Relaxed point defects in NiAsO3 (P1)

Each is one defect in a periodic cell, named by the atoms that it adds and removes. Nearby atoms may have rearranged, and its site needn't be the most stable one. Unless it was free, the lattice is the bulk crystal's, which may come from another functional.

One interstitial Cu atom (As16CuNi16O48, net moment 0.2 μB), relaxed in r2SCAN with the lattice free:
81
Lattice="8.7143 -1.227 5.0038 -2.4685 10.2149 0.1068 -7.2607 23.0759 10.4224" pbc="T T T"
O -0.451 4.657 1.812
O -1.706 9.762 1.904
O 1.15 2.344 1.985
O -0.069 7.484 2.076
Ni 4.37 0.917 2.782
Ni 3.079 5.991 2.891
Ni -1.463 6.089 2.86
As -0.747 8.853 2.936
As -1.974 13.94 2.942
Ni -2.745 11.151 2.955
O 1.84 4.479 3.489
O 0.587 9.661 3.568
O 4.145 2.727 3.884
O -1.739 7.904 3.945
O 2.773 7.805 4.03
O -2.962 13.002 3.967
O 2.87 10.384 4.537
O 4.045 5.322 4.557
O -2.962 15.678 4.634
O -1.817 10.511 4.651
Ni 1.558 8.948 5.177
Ni 0.372 14.028 5.177
Ni -4.11 14.158 5.153
Ni -5.477 19.207 5.277
As 5.145 6.216 5.578
As 3.962 11.305 5.588
As -0.721 11.374 5.696
As -1.923 16.516 5.751
O 6.185 4.965 6.176
O 4.958 10.049 6.234
O 0.319 10.124 6.309
O -0.905 15.233 6.321
O 2.398 8.578 6.971
O 1.151 13.663 6.971
O 2.8 11.368 7.081
O -4.712 18.789 7.083
O -5.942 23.885 7.11
O -3.115 16.471 7.223
O 1.557 16.466 7.22
O -4.307 21.591 7.316
As 2.176 12.754 7.925
Ni 0.124 15.062 8.035
As -3.771 17.839 8.098
As 0.875 17.835 8.075
Ni -1.133 20.147 8.141
As -4.989 22.975 8.149
Ni -5.736 20.18 8.153
Ni -6.98 25.269 8.185
O 4.643 8.448 8.635
O 3.475 13.583 8.597
O -2.433 18.621 8.748
O -3.654 23.79 8.768
O -0.117 16.878 9.082
O -1.246 22.054 9.142
O -5.943 22.006 9.182
O -7.224 27.095 9.217
O 1.041 14.437 9.753
O -0.284 19.463 9.893
O -6.057 24.596 9.861
O -7.301 29.709 9.933
Ni -1.422 17.89 10.318
Ni -2.695 23.072 10.345
Ni -7.197 23.055 10.401
Ni -8.465 28.179 10.43
As 2.076 15.339 10.796
As -3.71 20.319 10.879
Cu -0.054 22.467 10.9
As -4.959 25.439 10.921
As 0.723 20.299 11.028
O 3.143 14.033 11.35
O 1.929 19.155 11.47
O -3.947 24.159 11.52
O -5.196 29.235 11.587
O -1.777 22.52 12.187
O -3.105 27.694 12.241
O -1.48 25.435 12.425
O -0.298 20.189 12.613
As -2.161 26.804 13.303
As -0.976 21.649 13.422
O 0.452 22.447 13.848
O -0.809 27.619 13.881
